Relaxed crystal structures

Zr3Ga2 (P4/mbm), relaxed in r2SCAN:
{"group": "P4/mbm", "cell": {"a": 7.325, "c": 3.726}, "sites": [["Zr", "2a", 0, 0, 0], ["Zr", "4h", 0.1768, 0.6768, 0.5], ["Ga", "4g", 0.3779, 0.8779, 0]]}
